Relaxed surfaces of ErAsTe (Pnma)

Miller indices refer to the conventional cell with roughly a = 7.4 Å, b = 4.0 Å, c = 9.8 Å. A slab's termination, or an adsorbate's site, needn't be the most stable one. Unless it was free, the lattice is the bulk crystal's, which may come from another functional.

A (101) slab with OH added as an adsorbate (As16Er16HOTe16), relaxed in RPBE with the first 32 atoms held:
50
Lattice="8.1623 0 0 0 12.5251 0 0 0 26.5634" pbc="T T F"
Te 3.061 6.415 6.256
Te 7.142 6.415 6.256
Er 1.02 4.222 6.872
Er 5.101 4.222 6.872
Te 1.02 1.136 7.317
Te 5.101 1.136 7.317
As 3.061 10.157 8.079
As 7.142 10.157 8.079
Er 1.02 7.693 8.432
Er 5.101 7.693 8.432
As 3.061 3.163 8.719
As 7.142 3.163 8.719
Er 3.061 0.242 9.561
Er 7.142 0.242 9.561
As 1.02 4.745 9.556
As 5.101 4.745 9.556
As 1.02 10.343 9.742
As 5.101 10.343 9.742
Te 3.061 7.071 10.65
Te 7.142 7.071 10.65
Er 3.061 3.895 11.633
Er 7.142 3.895 11.633
Te 1.02 1.542 11.687
Te 5.101 1.542 11.687
Er 1.02 8.63 12.431
Er 5.101 8.63 12.431
Te 3.061 10.983 12.377
Te 7.142 10.983 12.377
Te 1.02 5.454 13.414
Te 5.101 5.454 13.414
As 3.061 2.182 14.322
As 7.142 2.182 14.322
As 3.06 7.785 14.492
As 7.144 7.779 14.535
Er 1.023 12.268 14.497
Er 5.088 12.274 14.495
As 0.985 9.323 15.362
As 5.17 9.335 15.373
Er 3.066 4.814 15.639
Er 7.146 4.841 15.654
As 1.018 2.351 15.963
As 5.102 2.357 15.964
Te 7.129 11.454 16.621
Te 3.053 11.413 16.727
Er 3.072 8.276 17.201
Er 7.169 8.306 17.516
Te 1.075 6.012 17.745
Te 5.07 6.028 17.755
O 7.248 8.958 19.406
H 7.282 9.412 20.256

A (101) slab with OH added as an adsorbate (As16Er16HOTe16), relaxed in RPBE with the first 32 atoms held:
50
Lattice="8.1623 0 0 0 12.5251 0 0 0 26.5634" pbc="T T F"
Te 3.061 6.415 6.256
Te 7.142 6.415 6.256
Er 1.02 4.222 6.872
Er 5.101 4.222 6.872
Te 1.02 1.136 7.317
Te 5.101 1.136 7.317
As 3.061 10.157 8.079
As 7.142 10.157 8.079
Er 1.02 7.693 8.432
Er 5.101 7.693 8.432
As 3.061 3.163 8.719
As 7.142 3.163 8.719
Er 3.061 0.242 9.561
Er 7.142 0.242 9.561
As 1.02 4.745 9.556
As 5.101 4.745 9.556
As 1.02 10.343 9.742
As 5.101 10.343 9.742
Te 3.061 7.071 10.65
Te 7.142 7.071 10.65
Er 3.061 3.895 11.633
Er 7.142 3.895 11.633
Te 1.02 1.542 11.687
Te 5.101 1.542 11.687
Er 1.02 8.63 12.431
Er 5.101 8.63 12.431
Te 3.061 10.983 12.377
Te 7.142 10.983 12.377
Te 1.02 5.454 13.414
Te 5.101 5.454 13.414
As 3.061 2.182 14.322
As 7.142 2.182 14.322
As 3.082 7.78 14.548
As 7.121 7.78 14.548
Er 1.02 12.258 14.507
Er 5.101 12.284 14.494
As 1.02 9.282 15.247
As 5.102 9.353 15.421
Er 3.088 4.827 15.654
Er 7.115 4.826 15.654
As 1.02 2.324 15.951
As 5.101 2.377 15.97
Te 3.087 11.456 16.686
Te 7.116 11.456 16.686
Er 2.809 8.341 17.378
Er 7.394 8.341 17.378
Te 1.02 5.834 17.696
Te 5.102 6.22 17.83
O 1.02 9.027 18.603
H 1.02 9.992 18.745
